Relaxed surfaces of HfTiN (Imma)

Miller indices refer to the conventional cell with roughly a = 4.5 Å, b = 4.1 Å, c = 9.0 Å. A slab's termination, or an adsorbate's site, needn't be the most stable one. Unless it was free, the lattice is the bulk crystal's, which may come from another functional.

A (001) slab (4 Hf, 4 N and 4 Ti atoms), relaxed in r2SCAN:
12
Lattice="4.0809 0 0 0 4.5127 0 0 0 22.1214" pbc="T T F"
N 1.02 2.256 7.504
Hf 1.02 0 7.639
Ti 3.061 2.256 7.873
Ti 1.02 2.256 9.724
Hf 3.061 0 9.981
N 3.061 2.256 9.951
Hf 3.061 2.256 12.14
N 3.061 0 12.171
Ti 1.02 0 12.397
Ti 3.061 0 14.248
Hf 1.02 2.256 14.482
N 1.02 0 14.617

A (001) slab with F added as an adsorbate (1 F, 8 Hf, 8 N and 8 Ti atoms), relaxed in r2SCAN with the first 12 atoms held:
25
Lattice="4.0809 4.5127 0 -4.0809 4.5127 0 0 0 22.1214" pbc="T T F"
N 1.02 2.256 6.254
N 1.02 6.769 6.254
Hf -3.061 4.513 6.389
Hf 1.02 4.513 6.389
Ti -1.02 2.256 6.623
Ti -1.02 6.769 6.623
Ti 1.02 2.256 8.474
Ti 1.02 6.769 8.474
N -1.02 2.256 8.701
Hf -1.02 4.513 8.731
Hf 3.061 4.513 8.731
N -1.02 6.769 8.701
Hf -1.022 2.242 10.888
N -1.02 4.537 10.936
Hf -1.019 6.76 10.858
N 3.061 4.462 10.953
Ti -3.066 4.531 11.159
Ti 1.026 4.528 11.159
Ti 3.061 4.415 13.021
Ti -1.02 4.696 12.979
N -3.025 4.468 13.31
N 0.986 4.465 13.311
Hf 0.736 2.265 13.354
Hf 1.304 6.778 13.355
F -1.018 1.427 14.533

A (001) slab with F added as an adsorbate (1 F, 8 Hf, 8 N and 8 Ti atoms), relaxed in r2SCAN with the first 12 atoms held:
25
Lattice="4.0809 4.5127 0 -4.0809 4.5127 0 0 0 22.1214" pbc="T T F"
N 1.02 2.256 6.254
N 1.02 6.769 6.254
Hf -3.061 4.513 6.389
Hf 1.02 4.513 6.389
Ti -1.02 2.256 6.623
Ti -1.02 6.769 6.623
Ti 1.02 2.256 8.474
Ti 1.02 6.769 8.474
N -1.02 2.256 8.701
Hf -1.02 4.513 8.731
Hf 3.061 4.513 8.731
N -1.02 6.769 8.701
Hf -1.02 2.256 10.897
N 3.061 4.473 10.941
N -1.02 4.553 10.941
Hf -1.02 6.769 10.85
Ti -3.061 4.513 11.156
Ti 1.02 4.513 11.156
Ti 3.061 4.325 12.968
Ti -1.02 4.701 12.968
N -3.061 4.513 13.325
N 1.02 4.513 13.325
Hf 0.72 2.256 13.366
Hf 1.321 6.769 13.366
F -1.02 2.256 14.721

A (001) slab with F added as an adsorbate (1 F, 8 Hf, 8 N and 8 Ti atoms), relaxed in r2SCAN with the first 12 atoms held:
25
Lattice="4.0809 4.5127 0 -4.0809 4.5127 0 0 0 22.1214" pbc="T T F"
N 1.02 2.256 6.254
N 1.02 6.769 6.254
Hf -3.061 4.513 6.389
Hf 1.02 4.513 6.389
Ti -1.02 2.256 6.623
Ti -1.02 6.769 6.623
Ti 1.02 2.256 8.474
Ti 1.02 6.769 8.474
N -1.02 2.256 8.701
Hf -1.02 4.513 8.731
Hf 3.061 4.513 8.731
N -1.02 6.769 8.701
Hf -1.127 2.256 10.87
N -1.02 4.514 10.93
N 3.061 4.511 10.93
Hf -0.913 6.769 10.869
Ti 1.02 4.465 11.155
Ti -3.061 4.56 11.155
Ti -1.021 4.519 12.978
Ti 3.06 4.506 12.978
Hf 1.027 6.769 13.217
N 1.02 4.464 13.289
N -3.061 4.562 13.289
Hf 1.01 2.256 13.58
F 1.006 2.256 15.496

A (100) slab (8 Hf, 8 N and 8 Ti atoms), relaxed in r2SCAN:
24
Lattice="4.0809 0 0 0 9.1838 0 0 0 21.769" pbc="T T F"
N 3.061 1.127 7.449
N 1.02 8.057 7.449
Ti 1.02 0.907 7.627
Hf 3.061 3.307 7.563
Hf 1.02 5.877 7.563
Ti 3.061 8.277 7.627
N 3.061 3.42 9.743
Ti 1.02 3.654 9.666
Ti 3.061 5.53 9.666
N 1.02 5.763 9.743
Hf 3.061 1.232 9.797
Hf 1.02 7.952 9.797
N 3.061 1.171 12.027
Hf 3.061 3.36 11.972
Hf 1.02 5.824 11.972
N 1.02 8.012 12.027
Ti 1.02 0.938 12.103
Ti 3.061 8.246 12.103
Ti 1.02 3.685 14.142
Ti 3.061 5.499 14.142
Hf 3.061 1.285 14.206
Hf 1.02 7.899 14.206
N 3.061 3.465 14.32
N 1.02 5.719 14.32

A (100) slab with F added as an adsorbate (1 F, 16 Hf, 16 N and 16 Ti atoms), relaxed in r2SCAN with the first 24 atoms held:
49
Lattice="8.1617 0 0 0 9.1838 0 0 0 21.769" pbc="T T F"
N 3.061 1.127 6.199
N 7.142 1.127 6.199
N 1.02 8.057 6.199
N 5.101 8.057 6.199
Hf 3.061 3.307 6.313
Hf 7.142 3.307 6.313
Hf 1.02 5.877 6.313
Hf 5.101 5.877 6.313
Ti 1.02 0.907 6.377
Ti 5.101 0.907 6.377
Ti 3.061 8.277 6.377
Ti 7.142 8.277 6.377
Ti 1.02 3.654 8.416
Ti 5.101 3.654 8.416
Ti 3.061 5.53 8.416
Ti 7.142 5.53 8.416
Hf 3.061 1.232 8.547
Hf 7.142 1.232 8.547
N 3.061 3.42 8.493
N 7.142 3.42 8.493
N 1.02 5.763 8.493
N 5.101 5.763 8.493
Hf 1.02 7.952 8.547
Hf 5.101 7.952 8.547
Hf 3.1 3.37 10.711
Hf 7.11 3.355 10.711
Hf 1.053 5.829 10.712
Hf 5.061 5.814 10.711
N 3.062 1.176 10.773
N 7.129 1.173 10.799
N 1.033 8.01 10.8
N 5.1 8.007 10.772
Ti 1.014 0.943 10.876
Ti 5.104 0.934 10.86
Ti 3.058 8.25 10.861
Ti 7.148 8.241 10.874
Ti 1.022 3.691 12.817
Ti 7.14 5.492 12.816
Hf 3.09 1.311 12.928
Ti 5.104 3.687 12.918
Ti 3.058 5.498 12.918
Hf 5.075 7.873 12.927
Hf 7.239 1.27 13.009
N 7.147 3.455 13.037
N 1.014 5.729 13.037
Hf 0.919 7.914 13.009
N 3.061 3.471 13.069
N 5.101 5.713 13.069
F 8.16 0 14.461

A (100) slab with F added as an adsorbate (1 F, 16 Hf, 16 N and 16 Ti atoms), relaxed in r2SCAN with the first 24 atoms held:
49
Lattice="8.1617 0 0 0 9.1838 0 0 0 21.769" pbc="T T F"
N 3.061 1.127 6.199
N 7.142 1.127 6.199
N 1.02 8.057 6.199
N 5.101 8.057 6.199
Hf 3.061 3.307 6.313
Hf 7.142 3.307 6.313
Hf 1.02 5.877 6.313
Hf 5.101 5.877 6.313
Ti 1.02 0.907 6.377
Ti 5.101 0.907 6.377
Ti 3.061 8.277 6.377
Ti 7.142 8.277 6.377
Ti 1.02 3.654 8.416
Ti 5.101 3.654 8.416
Ti 3.061 5.53 8.416
Ti 7.142 5.53 8.416
Hf 3.061 1.232 8.547
Hf 7.142 1.232 8.547
N 3.061 3.42 8.493
N 7.142 3.42 8.493
N 1.02 5.763 8.493
N 5.101 5.763 8.493
Hf 1.02 7.952 8.547
Hf 5.101 7.952 8.547
Hf 3.061 3.358 10.703
Hf 7.142 3.364 10.722
Hf 0.958 5.822 10.714
Hf 5.164 5.822 10.714
N 3.061 1.177 10.769
N 7.142 1.166 10.793
N 1.01 8.003 10.798
N 5.111 8.003 10.798
Ti 3.061 8.251 10.8
Ti 1.029 0.938 10.875
Ti 5.092 0.938 10.875
Ti 7.142 8.249 10.903
Ti 3.061 5.471 12.788
Ti 1.019 3.688 12.875
Ti 5.103 3.688 12.875
Ti 7.142 5.514 12.944
Hf 3.061 1.307 12.969
Hf 7.142 1.302 12.956
N 3.061 3.467 13.027
Hf 1.204 7.916 12.968
Hf 4.917 7.916 12.968
N 7.142 3.475 13.086
N 1.038 5.735 13.052
N 5.083 5.735 13.052
F 3.061 8.799 14.301
